Relaxed surfaces of BaPtAs (P213)

Miller indices refer to the conventional cell with roughly a = 6.8 Å. A slab's termination, or an adsorbate's site, needn't be the most stable one. Unless it was free, the lattice is the bulk crystal's, which may come from another functional.

A (210) slab with H added as an adsorbate (12 As, 12 Ba, 1 H and 12 Pt atoms), relaxed in RPBE with the first 19 atoms held:
37
Lattice="6.8731 0 0 0 15.3687 0 0 0 24.4303" pbc="T T F"
As 5.969 8.897 7.335
Ba 4.102 1.699 7.468
Ba 6.019 5.598 7.521
Pt 6.047 14.558 7.484
Pt 4.514 10.845 7.618
As 4.044 13.231 7.671
Ba 0.867 11.841 7.922
As 1.088 0.569 7.952
As 2.431 4.671 8.092
Ba 2.774 8.112 8.397
Pt 0.734 2.912 8.689
Pt 2.608 14.462 9.28
Pt 6.315 8.433 9.765
Pt 4.096 4.946 9.957
As 5.69 3.023 10.274
Ba 5.968 14.948 10.636
Ba 4.281 11.252 10.722
As 1.194 9.788 10.887
As 4.63 7.118 11.043
Ba 0.853 5.666 11.208
Ba 2.517 1.937 11.332
As 2.274 13.853 11.636
Pt 0.679 11.969 11.95
Pt 2.868 8.453 12.137
Pt 6.063 2.482 12.646
Pt 4.194 14.049 13.17
Ba 6.209 8.832 13.54
As 5.814 12.229 13.705
As 4.573 0.989 13.954
Ba 4.317 5.069 14.041
As 0.653 3.682 14.225
Pt 1.072 6.071 14.324
Pt 2.653 2.358 14.462
As 2.504 8.037 14.557
Ba 2.616 11.474 14.696
Ba 0.732 15.082 14.744
H 1.668 13.239 16.128

A (210) slab with H added as an adsorbate (12 As, 12 Ba, 1 H and 12 Pt atoms), relaxed in RPBE with the first 19 atoms held:
37
Lattice="6.8731 0 0 0 15.3687 0 0 0 24.4303" pbc="T T F"
As 5.969 8.897 7.335
Ba 4.102 1.699 7.468
Ba 6.019 5.598 7.521
Pt 6.047 14.558 7.484
Pt 4.514 10.845 7.618
As 4.044 13.231 7.671
Ba 0.867 11.841 7.922
As 1.088 0.569 7.952
As 2.431 4.671 8.092
Ba 2.774 8.112 8.397
Pt 0.734 2.912 8.689
Pt 2.608 14.462 9.28
Pt 6.315 8.433 9.765
Pt 4.096 4.946 9.957
As 5.69 3.023 10.274
Ba 5.968 14.948 10.636
Ba 4.281 11.252 10.722
As 1.194 9.788 10.887
As 4.63 7.118 11.043
Ba 0.817 5.656 11.229
Ba 2.558 1.948 11.321
As 2.242 13.884 11.656
Pt 0.656 11.96 11.973
Pt 2.854 8.422 12.158
Pt 6.102 2.413 12.648
Pt 4.152 13.988 13.233
Ba 6.159 8.836 13.524
As 5.847 12.234 13.823
As 4.601 0.943 13.973
As 0.786 3.654 14.094
Ba 4.271 5.086 14.093
Ba 2.559 11.229 14.385
Pt 2.683 2.261 14.55
Pt 0.686 6.008 14.545
As 2.366 7.877 14.516
Ba 0.715 15.156 14.475
H 6.454 6.833 15.449

A (210) slab with H added as an adsorbate (12 As, 12 Ba, 1 H and 12 Pt atoms), relaxed in RPBE with the first 19 atoms held:
37
Lattice="6.8731 0 0 0 15.3687 0 0 0 24.4303" pbc="T T F"
As 5.969 8.897 7.335
Ba 4.102 1.699 7.468
Ba 6.019 5.598 7.521
Pt 6.047 14.558 7.484
Pt 4.514 10.845 7.618
As 4.044 13.231 7.671
Ba 0.867 11.841 7.922
As 1.088 0.569 7.952
As 2.431 4.671 8.092
Ba 2.774 8.112 8.397
Pt 0.734 2.912 8.689
Pt 2.608 14.462 9.28
Pt 6.315 8.433 9.765
Pt 4.096 4.946 9.957
As 5.69 3.023 10.274
Ba 5.968 14.948 10.636
Ba 4.281 11.252 10.722
As 1.194 9.788 10.887
As 4.63 7.118 11.043
Ba 0.869 5.669 11.179
Ba 2.569 1.969 11.326
As 2.221 13.896 11.656
Pt 0.649 11.954 11.976
Pt 2.878 8.464 12.185
Pt 6.095 2.421 12.625
Pt 4.146 14.024 13.226
Ba 6.206 8.788 13.534
As 5.849 12.263 13.831
As 4.468 1.032 13.931
As 0.89 3.583 13.987
Ba 4.345 4.96 14.109
Pt 1.118 5.97 14.305
Ba 2.584 11.296 14.4
Ba 0.62 15.223 14.547
As 2.493 7.97 14.602
Pt 2.669 2.227 14.995
H 2.076 2.474 16.483

A (210) slab with CO added as an adsorbate (12 As, 12 Ba, 1 C, 1 O and 12 Pt atoms), relaxed in RPBE with the first 19 atoms held:
38
Lattice="6.8731 0 0 0 15.3687 0 0 0 24.4303" pbc="T T F"
As 5.969 8.897 7.335
Ba 4.102 1.699 7.468
Ba 6.019 5.598 7.521
Pt 6.047 14.558 7.484
Pt 4.514 10.845 7.618
As 4.044 13.231 7.671
Ba 0.867 11.841 7.922
As 1.088 0.569 7.952
As 2.431 4.671 8.092
Ba 2.774 8.112 8.397
Pt 0.734 2.912 8.689
Pt 2.608 14.462 9.28
Pt 6.315 8.433 9.765
Pt 4.096 4.946 9.957
As 5.69 3.023 10.274
Ba 5.968 14.948 10.636
Ba 4.281 11.252 10.722
As 1.194 9.788 10.887
As 4.63 7.118 11.043
Ba 0.88 5.676 11.153
Ba 2.565 1.974 11.359
As 2.215 13.887 11.654
Pt 0.645 11.95 11.989
Pt 2.88 8.468 12.183
Pt 6.046 2.379 12.634
Pt 4.132 14.019 13.237
Ba 6.224 8.787 13.53
As 5.826 12.234 13.827
As 4.432 1.012 13.928
As 0.954 3.546 13.889
Ba 4.412 5.015 13.993
Pt 1.141 5.941 14.26
Ba 2.598 11.27 14.413
Ba 0.588 15.139 14.484
As 2.49 7.954 14.591
Pt 2.705 2.226 15.171
C 2.496 2.441 17.023
O 2.396 2.522 18.186

A (210) slab with CO added as an adsorbate (12 As, 12 Ba, 1 C, 1 O and 12 Pt atoms), relaxed in RPBE with the first 19 atoms held:
38
Lattice="6.8731 0 0 0 15.3687 0 0 0 24.4303" pbc="T T F"
As 5.969 8.897 7.335
Ba 4.102 1.699 7.468
Ba 6.019 5.598 7.521
Pt 6.047 14.558 7.484
Pt 4.514 10.845 7.618
As 4.044 13.231 7.671
Ba 0.867 11.841 7.922
As 1.088 0.569 7.952
As 2.431 4.671 8.092
Ba 2.774 8.112 8.397
Pt 0.734 2.912 8.689
Pt 2.608 14.462 9.28
Pt 6.315 8.433 9.765
Pt 4.096 4.946 9.957
As 5.69 3.023 10.274
Ba 5.968 14.948 10.636
Ba 4.281 11.252 10.722
As 1.194 9.788 10.887
As 4.63 7.118 11.043
Ba 0.838 5.658 11.194
Ba 2.553 1.956 11.297
As 2.251 13.887 11.66
Pt 0.668 11.957 11.981
Pt 2.829 8.397 12.144
Pt 6.073 2.448 12.662
Pt 4.167 13.983 13.236
Ba 6.157 8.841 13.529
As 5.862 12.232 13.838
As 4.603 0.948 13.987
As 0.809 3.767 14.006
Ba 4.191 5.093 14.047
Pt 2.683 2.309 14.442
Ba 2.563 11.204 14.405
As 2.398 7.875 14.532
Ba 0.725 15.168 14.477
Pt 0.583 6.067 14.909
C 6.424 6.646 16.361
O 5.974 6.918 17.411

A (210) slab (12 As, 12 Ba and 12 Pt atoms), relaxed in RPBE with the first 19 atoms held:
36
Lattice="6.8731 0 0 0 15.3687 0 0 0 24.4303" pbc="T T F"
As 5.969 8.897 7.335
Ba 4.102 1.699 7.468
Ba 6.019 5.598 7.521
Pt 6.047 14.558 7.484
Pt 4.514 10.845 7.618
As 4.044 13.231 7.671
Ba 0.867 11.841 7.922
As 1.088 0.569 7.952
As 2.431 4.671 8.092
Ba 2.774 8.112 8.397
Pt 0.734 2.912 8.689
Pt 2.608 14.462 9.28
Pt 6.315 8.433 9.765
Pt 4.096 4.946 9.957
As 5.69 3.023 10.274
Ba 5.968 14.948 10.636
Ba 4.281 11.252 10.722
As 1.194 9.788 10.887
As 4.63 7.118 11.043
Ba 0.849 5.651 11.209
Ba 2.536 1.949 11.295
As 2.236 13.887 11.657
Pt 0.648 11.959 11.971
Pt 2.879 8.468 12.17
Pt 6.062 2.447 12.656
Pt 4.156 13.997 13.239
Ba 6.198 8.803 13.529
As 5.851 12.236 13.833
As 4.532 0.966 13.968
Ba 4.304 5.07 14.018
As 0.625 3.662 14.266
Pt 1.061 6.05 14.322
Ba 2.569 11.302 14.401
Pt 2.625 2.34 14.47
Ba 0.674 15.199 14.476
As 2.507 8.002 14.597
